Relaxed structures from a DFT study of CHC(C)O adsorbed on Ir(211)

They can include metastable forms and reference structures, such as a clean host or a free molecule. Learned potentials proposed many of the starting structures, and made any amorphous part.

A slab (C3HIr72O), relaxed in rev-vdW-DF2 with the first 36 atoms held:
77
Lattice="10.5678 0 0 -2.1136 10.3543 0 0 0 25" pbc="T T F"
Ir 9.511 0.863 6
Ir 7.397 2.589 6
Ir 5.284 4.314 6
Ir 3.17 6.04 6
Ir 1.057 7.766 6
Ir -1.057 9.492 6
Ir 3.523 0 6.788
Ir 1.409 1.726 6.788
Ir -0.705 3.451 6.788
Ir 7.75 5.177 6.788
Ir 5.636 6.903 6.788
Ir 3.523 8.629 6.788
Ir 5.988 0.863 7.575
Ir 3.875 2.589 7.575
Ir 1.761 4.314 7.575
Ir -0.352 6.04 7.575
Ir 8.102 7.766 7.575
Ir 5.988 9.492 7.575
Ir 0 0 8.363
Ir 8.454 1.726 8.363
Ir 6.341 3.451 8.363
Ir 4.227 5.177 8.363
Ir 2.114 6.903 8.363
Ir 0 8.629 8.363
Ir 2.466 0.863 9.151
Ir 0.352 2.589 9.151
Ir 8.806 4.314 9.151
Ir 6.693 6.04 9.151
Ir 4.579 7.766 9.151
Ir 2.466 9.492 9.151
Ir 7.045 0 9.938
Ir 4.932 1.726 9.938
Ir 2.818 3.451 9.938
Ir 0.705 5.177 9.938
Ir -1.409 6.903 9.938
Ir 7.045 8.629 9.938
Ir 9.492 0.846 10.715
Ir 7.397 2.588 10.696
Ir 5.271 4.292 10.715
Ir 3.16 6.02 10.704
Ir 1.044 7.751 10.722
Ir -1.074 9.477 10.704
Ir 1.385 1.701 11.452
Ir 9.848 3.427 11.456
Ir 7.728 5.157 11.456
Ir 5.616 6.875 11.452
Ir 3.498 8.607 11.465
Ir 1.393 10.326 11.465
Ir 6.011 0.89 12.231
Ir 3.875 2.591 12.256
Ir 1.765 4.345 12.263
Ir -0.36 6.03 12.252
Ir 8.131 7.775 12.263
Ir 5.991 9.492 12.256
Ir 8.451 1.713 13.149
Ir 6.329 3.446 13.149
Ir 4.219 5.181 13.125
Ir -2.108 10.347 13.125
Ir 2.12 6.867 13.238
Ir -0.037 8.628 13.238
Ir 2.432 0.896 13.788
Ir 0.334 2.558 13.779
Ir 8.757 4.253 13.764
Ir 6.666 6.016 13.779
Ir 4.619 7.739 13.788
Ir 2.48 9.509 13.869
Ir 4.869 1.666 14.492
Ir 2.748 3.388 14.498
Ir 6.997 8.547 14.498
Ir 4.885 10.281 14.492
Ir 0.593 5.057 14.566
Ir 9.064 6.77 14.566
C 1.336 8.11 14.655
C 0.004 6.477 15.964
C 0.95 7.629 16.022
H -0.298 6.108 16.958
O 1.37 8.133 17.049

A slab (C3HIr72O), relaxed in rev-vdW-DF2 with the first 36 atoms held:
77
Lattice="10.5678 0 0 -2.1136 10.3543 0 0 0 25" pbc="T T F"
Ir 9.511 0.863 6
Ir 7.397 2.589 6
Ir 5.284 4.314 6
Ir 3.17 6.04 6
Ir 1.057 7.766 6
Ir -1.057 9.492 6
Ir 3.523 0 6.788
Ir 1.409 1.726 6.788
Ir -0.705 3.451 6.788
Ir 7.75 5.177 6.788
Ir 5.636 6.903 6.788
Ir 3.523 8.629 6.788
Ir 5.988 0.863 7.575
Ir 3.875 2.589 7.575
Ir 1.761 4.314 7.575
Ir -0.352 6.04 7.575
Ir 8.102 7.766 7.575
Ir 5.988 9.492 7.575
Ir 0 0 8.363
Ir 8.454 1.726 8.363
Ir 6.341 3.451 8.363
Ir 4.227 5.177 8.363
Ir 2.114 6.903 8.363
Ir 0 8.629 8.363
Ir 2.466 0.863 9.151
Ir 0.352 2.589 9.151
Ir 8.806 4.314 9.151
Ir 6.693 6.04 9.151
Ir 4.579 7.766 9.151
Ir 2.466 9.492 9.151
Ir 7.045 0 9.938
Ir 4.932 1.726 9.938
Ir 2.818 3.451 9.938
Ir 0.705 5.177 9.938
Ir -1.409 6.903 9.938
Ir 7.045 8.629 9.938
Ir 9.505 0.854 10.711
Ir 7.383 2.564 10.712
Ir 5.273 4.287 10.706
Ir 3.154 6.029 10.713
Ir 1.04 7.753 10.707
Ir -1.056 9.481 10.706
Ir 1.39 1.699 11.451
Ir 9.844 3.428 11.458
Ir 7.71 5.14 11.478
Ir 5.623 6.891 11.452
Ir 3.516 8.604 11.487
Ir 1.392 10.329 11.472
Ir 3.86 2.587 12.248
Ir -0.35 6.05 12.247
Ir 8.107 7.8 12.238
Ir 5.998 9.493 12.248
Ir 5.987 0.874 12.263
Ir 1.77 4.314 12.264
Ir 10.564 0.004 13.147
Ir 8.457 1.725 13.145
Ir 4.212 5.153 13.052
Ir 2.08 6.903 13.107
Ir 0.006 8.644 13.145
Ir 6.386 3.463 13.279
Ir 2.461 0.854 13.791
Ir 0.347 2.566 13.778
Ir 8.83 4.305 13.788
Ir 2.464 9.447 13.799
Ir 6.794 6.065 13.855
Ir 4.543 7.742 13.951
Ir 4.881 1.69 14.518
Ir 0.629 5.124 14.496
Ir 9.15 6.865 14.501
Ir 7.035 8.639 14.514
Ir 4.874 10.279 14.499
Ir 2.681 3.37 14.571
C 5.037 5.942 14.8
C 5.638 3.504 15.219
C 4.656 4.656 15.395
H 6.371 3.423 16.039
O 3.566 4.459 16.096
